Relaxed structures: Pnma SrCaGe(100) on Fm-3m PbS(100)

2 cells of SrCaGe(100) on 5 of PbS(100), with [010] along [01-3]; the film is strained by +3.1% and −4.5% in the plane and +0.7% along its normal. The learned potential PET-MAD placed the film on the substrate, for up to three pairs of terminations. DFT then relaxed up to 6 Å on each side of the interface, with the rest of the substrate held and the rest of the film rigid, and the same atoms of each slab alone.

The interface (24 Ca, 24 Ge, 40 Pb, 40 S and 24 Sr atoms), relaxed in r2SCAN+rVV10:
152
Lattice="4.2033 8.4066 0 -8.4066 4.2033 0 0 0 60.48" pbc="T T F"
Pb -2.097 2.104 6.954
S -8.4 4.211 7
S -4.197 4.211 7
S 0.006 4.211 7
Pb -6.3 6.307 6.954
Pb -2.097 6.307 6.954
Pb 2.106 6.307 6.954
S -4.197 8.414 7
S 0.006 8.414 7
Pb -2.097 10.511 6.954
S -2.096 2.099 9.731
S -6.3 6.302 9.731
S -2.096 6.302 9.731
S 2.107 6.302 9.731
S -2.096 10.505 9.731
Pb -4.201 4.201 9.775
Pb 0.003 4.201 9.775
Pb -4.201 8.404 9.775
Pb 0.003 8.404 9.775
Pb -4.201 12.607 9.775
S 0 0 12.884
Pb -2.102 2.102 12.884
S -4.203 4.203 12.884
S 0 4.203 12.884
Pb -6.305 6.305 12.884
Pb -2.102 6.305 12.884
Pb 2.102 6.305 12.884
S -4.203 8.407 12.884
S 0 8.407 12.884
Pb -2.102 10.508 12.884
Pb 0 0 15.856
S -2.102 2.102 15.856
Pb -4.203 4.203 15.856
Pb 0 4.203 15.856
S -6.305 6.305 15.856
S -2.102 6.305 15.856
S 2.102 6.305 15.856
Pb -4.203 8.407 15.856
Pb 0 8.407 15.856
S -2.102 10.508 15.856
S 0 0 18.828
Pb -2.102 2.102 18.828
S -4.203 4.203 18.828
S 0 4.203 18.828
Pb -6.305 6.305 18.828
Pb -2.102 6.305 18.828
Pb 2.102 6.305 18.828
S -4.203 8.407 18.828
S 0 8.407 18.828
Pb -2.102 10.508 18.828
Pb 0 0 21.8
S -2.102 2.102 21.8
Pb -4.203 4.203 21.8
Pb 0 4.203 21.8
S -6.305 6.305 21.8
S -2.102 6.305 21.8
S 2.102 6.305 21.8
Pb -4.203 8.407 21.8
Pb 0 8.407 21.8
S -2.102 10.508 21.8
S -4.292 4.195 24.712
Pb 2.043 6.364 24.729
Pb -2.147 10.514 24.749
Pb -2.247 2.118 24.793
S -0.164 4.228 24.814
Pb -6.283 6.31 24.798
Pb -2.367 6.351 24.776
S 4.126 8.441 24.796
S -4.335 8.455 24.753
S -0.116 8.436 24.874
Pb -0.476 4.493 27.473
S 1.76 6.195 27.546
Pb -8.016 4.2 27.601
S -6.224 6.154 27.744
S -2.379 6.357 27.705
Pb -0.367 8.35 27.76
S -2.317 10.275 27.753
Pb -4.643 8.566 27.924
S -1.92 1.738 28.257
Ca -4.295 5.786 29.83
Sr 2.408 7.592 29.942
Sr 0.483 2.749 30.002
Pb -3.672 2.671 30.145
Ca -2.622 10.059 30.491
Ge -5.282 8.628 31.25
Ge -7.466 4.351 31.595
Ge -0.059 8.69 31.719
Ge -2.09 4.332 31.818
Ca 0.406 5.751 32.257
Ca -1.625 1.506 32.633
Sr -2.928 7.355 33.2
Sr -5.009 3.291 33.389
Sr -6.805 6.783 33.72
Sr -4.759 10.889 33.782
Ca -1.773 4.228 34.849
Ca 0.281 8.425 34.826
Ge -1.287 1.342 35.516
Ge 0.815 5.545 35.516
Ge -4.437 5.544 35.764
Ge -2.335 9.747 35.764
Ca -7.025 4.206 36.475
Ca -4.923 8.409 36.475
Sr -3.734 2.576 37.494
Sr -1.632 6.78 37.494
Sr 0.32 3.157 37.859
Sr 2.422 7.36 37.859
Ca -4.795 5.729 38.875
Ca -2.694 9.932 38.875
Ge -7.382 4.386 39.583
Ge -5.28 8.59 39.583
Ge -2.127 4.388 39.84
Ge -0.026 8.591 39.84
Ca -1.642 1.526 40.549
Ca 0.46 5.729 40.549
Sr -4.932 3.156 41.565
Sr -2.831 7.36 41.565
Sr -6.886 6.778 41.93
Sr -4.784 10.981 41.93
Ca -1.77 4.208 42.949
Ca 0.332 8.411 42.949
Ge -1.287 1.342 43.663
Ge 0.815 5.545 43.663
Ge -4.437 5.544 43.91
Ge -2.335 9.747 43.91
Ca -7.025 4.206 44.621
Ca -4.923 8.409 44.621
Sr -3.734 2.576 45.64
Sr -1.632 6.78 45.64
Sr 0.32 3.157 46.005
Sr 2.422 7.36 46.005
Ca -4.795 5.729 47.021
Ca -2.694 9.932 47.021
Ge -7.382 4.386 47.73
Ge -5.28 8.59 47.73
Ge -2.127 4.388 47.986
Ge -0.026 8.591 47.986
Ca -1.627 1.509 48.639
Ca 0.475 5.713 48.639
Sr -4.902 3.151 49.702
Sr -2.8 7.354 49.702
Sr -6.855 6.751 50.105
Sr -4.753 10.954 50.105
Ca -1.623 4.135 51.052
Ca 0.478 8.338 51.052
Ge -1.223 1.306 51.673
Ge 0.878 5.51 51.673
Ge -4.362 5.502 52.226
Ge -2.26 9.706 52.226
Ca -7.168 4.278 52.877
Ca -5.067 8.481 52.877
Sr -3.77 2.58 53.49
Sr -1.668 6.783 53.49

The strained slab of Pnma SrCaGe(100) alone (24 Ca, 24 Ge and 24 Sr atoms), relaxed in r2SCAN+rVV10:
72
Lattice="4.2033 8.4066 0 -8.4066 4.2033 0 0 0 38.4" pbc="T T F"
Sr 0.025 3.072 7.454
Sr 2.126 7.276 7.454
Ca -4.973 5.572 8.03
Ca -2.872 9.775 8.031
Ge -7.797 4.356 8.741
Ge -5.696 8.559 8.742
Ge -2.523 4.347 9.266
Ge -0.42 8.55 9.266
Ca -2.131 1.524 9.872
Ca -0.031 5.728 9.871
Sr -5.32 3.119 10.808
Sr -3.218 7.321 10.808
Sr 1.149 2.51 11.245
Sr 3.25 6.712 11.245
Ca -2.138 4.156 12.275
Ca -0.036 8.359 12.275
Ge -1.624 1.27 12.968
Ge 0.477 5.474 12.968
Ge -4.774 5.472 13.215
Ge -2.672 9.675 13.215
Ca -7.362 4.135 13.926
Ca -5.26 8.338 13.926
Sr -4.071 2.505 14.946
Sr -1.97 6.708 14.946
Sr -0.017 3.085 15.311
Sr 2.085 7.288 15.311
Ca -5.133 5.657 16.326
Ca -3.031 9.86 16.326
Ge -7.719 4.315 17.035
Ge -5.618 8.518 17.035
Ge -2.465 4.316 17.291
Ge -0.363 8.519 17.291
Ca -1.979 1.455 18
Ca 0.123 5.658 18
Sr -5.27 3.085 19.017
Sr -3.168 7.288 19.017
Sr 1.184 2.503 19.381
Sr 3.285 6.706 19.381
Ca -2.107 4.136 20.401
Ca -0.006 8.34 20.401
Ge -1.624 1.27 21.114
Ge 0.477 5.474 21.114
Ge -4.774 5.472 21.361
Ge -2.672 9.675 21.361
Ca -7.362 4.135 22.073
Ca -5.26 8.338 22.073
Sr -4.071 2.505 23.092
Sr -1.97 6.708 23.092
Sr -0.017 3.085 23.457
Sr 2.085 7.288 23.457
Ca -5.133 5.657 24.472
Ca -3.031 9.86 24.472
Ge -7.719 4.315 25.181
Ge -5.618 8.518 25.181
Ge -2.465 4.316 25.438
Ge -0.363 8.519 25.438
Ca -1.964 1.438 26.091
Ca 0.137 5.641 26.091
Sr -5.239 3.079 27.154
Sr -3.138 7.282 27.154
Sr 1.215 2.476 27.556
Sr 3.316 6.68 27.556
Ca -1.961 4.064 28.504
Ca 0.141 8.267 28.504
Ge -1.561 1.235 29.125
Ge 0.541 5.438 29.125
Ge -4.7 5.431 29.677
Ge -2.598 9.634 29.677
Ca -7.506 4.206 30.328
Ca -5.404 8.41 30.328
Sr -4.107 2.509 30.942
Sr -2.006 6.712 30.942
